Relaxed surfaces of Ti2TaNb7Te16 (P-6m2)

Miller indices refer to the conventional cell with roughly a = 7.4 Å, c = 13.9 Å. A slab's termination, or an adsorbate's site, needn't be the most stable one. Unless it was free, the lattice is the bulk crystal's, which may come from another functional.

A (0001) slab (14 Nb, 2 Ta, 32 Te and 4 Ti atoms, net moment 0.1 μB), relaxed in r2SCAN+rVV10 with the first 18 atoms held:
52
Lattice="7.4439 0 0 0 12.8994 0 0 0 28.768" pbc="T T F"
Te 1.892 1.088 12.684
Te 5.552 1.088 12.684
Te 3.722 4.292 12.669
Te 1.83 7.538 12.684
Te 5.614 7.538 12.684
Te 0 10.742 12.669
Te 0 4.294 12.841
Te 3.722 10.744 12.841
Ti 3.722 6.447 14.395
Ti 0 12.897 14.395
Te 3.722 2.155 15.96
Te 0 8.605 15.96
Te 0 2.164 16.1
Te 1.828 5.36 16.092
Te 5.616 5.36 16.092
Te 3.722 8.614 16.1
Te 1.894 11.809 16.092
Te 5.55 11.809 16.092
Ti 3.722 6.433 7.612
Te 0 4.286 8.97
Te 3.722 10.764 8.994
Te 1.864 1.068 9.145
Te 5.58 1.068 9.145
Te 0 10.779 9.146
Te 3.722 4.242 9.193
Te 1.822 7.561 9.177
Te 5.622 7.561 9.177
Ta 0 0.02 10.92
Nb 1.692 3.289 10.921
Nb 5.752 3.289 10.921
Nb 0 6.275 10.924
Ta 3.722 6.467 10.937
Nb 1.984 9.769 10.929
Nb 5.46 9.769 10.929
Nb 3.722 12.742 10.93
Nb 1.964 3.139 17.844
Nb 5.48 3.139 17.844
Nb 0 12.887 17.849
Nb 3.722 0.13 17.851
Nb 3.722 6.441 17.865
Nb 0 6.6 17.86
Nb 1.709 9.631 17.855
Nb 5.735 9.631 17.855
Te 0 2.123 19.64
Te 1.805 5.309 19.635
Te 5.639 5.309 19.635
Te 3.722 8.704 19.59
Te 1.862 11.838 19.642
Te 5.582 11.838 19.642
Te 3.722 2.133 19.759
Te 0 8.615 19.787
Ti 3.722 6.469 21.105

A (0001) slab (14 Nb, 2 Ta, 32 Te and 4 Ti atoms), relaxed in r2SCAN+rVV10 with the first 26 atoms held:
52
Lattice="7.4439 0 0 0 12.8994 0 0 0 27.2134" pbc="T T F"
Te 1.892 1.088 11.129
Te 5.552 1.088 11.129
Te 3.722 4.292 11.114
Te 1.83 7.538 11.129
Te 5.614 7.538 11.129
Te 0 10.742 11.114
Te 0 4.294 11.286
Te 3.722 10.744 11.286
Ti 3.722 6.447 12.841
Ti 0 12.897 12.841
Te 3.722 2.155 14.405
Te 0 8.605 14.405
Te 0 2.164 14.545
Te 1.828 5.36 14.538
Te 5.616 5.36 14.538
Te 3.722 8.614 14.545
Te 1.894 11.809 14.538
Te 5.55 11.809 14.538
Nb 3.722 0.142 16.302
Nb 1.977 3.159 16.302
Nb 5.467 3.159 16.302
Nb 3.722 6.432 16.302
Nb 0 6.592 16.302
Nb 1.745 9.609 16.302
Nb 5.699 9.609 16.302
Nb 0 12.882 16.302
Te 0 4.297 7.45
Te 3.722 10.749 7.449
Te 1.871 1.082 7.599
Te 5.573 1.082 7.599
Te 3.722 4.298 7.6
Te 1.851 7.529 7.599
Te 5.593 7.529 7.599
Te 0 10.748 7.607
Ta 0 0.018 9.356
Nb 1.73 3.303 9.377
Nb 5.714 3.303 9.377
Nb 0 6.292 9.377
Ta 3.722 6.462 9.354
Nb 1.999 9.745 9.376
Nb 5.445 9.745 9.376
Nb 3.722 12.745 9.375
Te 0 2.185 18.052
Te 1.817 5.35 18.06
Te 5.627 5.35 18.06
Te 3.722 8.637 18.051
Te 1.907 11.8 18.06
Te 5.537 11.8 18.06
Te 3.722 2.155 18.217
Te 0 8.606 18.219
Ti 3.722 6.447 19.625
Ti 0 12.894 19.626
